Relaxed surfaces of GaZr6N4 (Cmcm)

Miller indices refer to the conventional cell with roughly a = 3.4 Å, b = 11.1 Å, c = 17.3 Å. A slab's termination, or an adsorbate's site, needn't be the most stable one. Unless it was free, the lattice is the bulk crystal's, which may come from another functional.

A (130) slab (10 Ga, 40 N and 60 Zr atoms), relaxed in r2SCAN:
110
Lattice="7.4388 0 0 0 17.1482 0 0 0 27.4299" pbc="T T F"
Ga 1.163 4.287 7.329
Zr 3.875 4.287 7.846
Zr 6.535 2.507 7.904
Zr 6.535 6.067 7.904
N 4.393 2.09 8.142
N 4.393 6.485 8.142
N 7.404 0.673 8.593
Zr 2.241 1.43 8.55
Zr 2.241 7.144 8.55
N 7.404 7.901 8.593
Zr 5.177 0.051 8.996
Zr 5.177 8.523 8.996
N 2.912 9.189 9.038
N 2.912 16.533 9.038
Zr 0.601 9.836 9.363
N 5.903 10.656 9.388
N 5.903 15.066 9.388
Zr 0.601 15.886 9.363
Ga 1.614 12.861 9.581
Zr 3.739 11.095 9.668
Zr 6.36 12.861 9.729
Zr 3.739 14.627 9.668
Ga 6.506 4.287 9.985
Zr 1.757 4.287 10.156
Zr 4.375 2.602 10.402
Zr 4.375 5.972 10.402
N 2.187 2.061 10.631
N 2.187 6.513 10.631
Zr 7.395 1.48 10.877
Zr 7.395 7.094 10.877
N 5.18 0.649 11.114
N 5.18 7.925 11.114
Zr 2.918 -0.001 11.305
Zr 2.918 8.576 11.305
N 0.661 9.209 11.453
N 0.661 16.513 11.453
Zr 5.862 9.999 11.7
Zr 5.862 15.723 11.7
N 3.656 10.644 11.855
N 3.656 15.078 11.855
Zr 1.481 11.213 12.135
Zr 1.481 14.509 12.135
Zr 4.1 12.861 12.225
Ga 6.756 12.861 12.41
Ga 4.255 4.287 12.564
Zr 6.93 4.287 12.662
Zr 2.112 2.593 12.806
Zr 2.112 5.982 12.806
N 7.381 2.071 13.109
N 7.381 6.503 13.109
Zr 5.177 1.428 13.341
Zr 5.177 7.146 13.341
N 2.941 0.648 13.53
N 2.941 7.926 13.53
Zr 0.688 0 13.715
Zr 0.688 8.574 13.715
N 5.874 9.222 13.9
N 5.874 16.5 13.9
Zr 3.637 10.002 14.089
Zr 3.637 15.72 14.089
N 1.433 10.645 14.321
N 1.433 15.077 14.321
Zr 6.702 11.167 14.624
Zr 6.702 14.556 14.624
Zr 1.885 12.861 14.768
Ga 4.559 12.861 14.866
Ga 2.058 4.287 15.02
Zr 4.714 4.287 15.205
Zr 7.333 2.639 15.295
Zr 7.333 5.935 15.295
N 5.158 2.07 15.575
N 5.158 6.504 15.575
Zr 2.952 1.425 15.73
Zr 2.952 7.149 15.73
N 0.714 0.635 15.977
N 0.714 7.939 15.977
Zr 5.896 0.001 16.125
Zr 5.896 8.573 16.125
N 3.634 9.223 16.316
N 3.634 16.499 16.316
Zr 1.419 10.054 16.553
Zr 1.419 15.668 16.553
N 6.627 10.635 16.799
N 6.627 15.087 16.799
Zr 4.439 11.176 17.028
Zr 4.439 14.546 17.028
Zr 7.057 12.861 17.274
Ga 2.308 12.861 17.445
Zr 2.454 4.287 17.701
Zr 5.075 2.521 17.762
Ga 7.2 4.287 17.849
Zr 5.075 6.053 17.762
N 2.911 2.082 18.042
N 2.911 6.492 18.042
Zr 0.774 1.262 18.067
Zr 0.774 7.312 18.067
N 5.903 0.615 18.392
N 5.903 7.959 18.392
Zr 3.637 8.625 18.434
Zr 3.637 17.097 18.434
N 1.41 9.247 18.837
N 1.41 16.475 18.837
Zr 6.573 10.004 18.88
Zr 6.573 15.718 18.88
N 4.421 10.664 19.288
N 4.421 15.059 19.288
Zr 2.279 11.081 19.526
Zr 2.279 14.641 19.526
Zr 4.939 12.861 19.583
Ga 0.212 12.861 20.101

A (001) slab (2 Ga, 8 N and 12 Zr atoms), relaxed in r2SCAN with the first 9 atoms held:
22
Lattice="3.3407 0 0 1.6704 5.4978 0 0 0 30.4174" pbc="T T F"
N 3.341 1.025 12.116
Zr 3.341 5.086 12.613
Zr 3.341 1.604 14.343
Ga 1.67 3.728 14.343
Zr 3.341 5.086 16.074
N 3.341 1.025 16.57
Zr 1.67 2.455 17.243
N 3.341 3.973 17.979
Zr 0 0 18.63
Zr 1.67 0.404 7.541
N 1.67 4.487 7.978
Zr 3.341 3.096 8.689
N 1.67 1.49 9.352
Zr 1.67 5.494 10.078
N 3.341 3.95 10.703
Zr 1.67 2.445 11.421
N 1.67 1.524 19.296
Zr 3.341 3.038 19.99
N 1.67 4.48 20.658
Zr 1.67 0.451 21.227
Zr 1.67 3.838 22.747
Ga 3.341 1.634 23.125
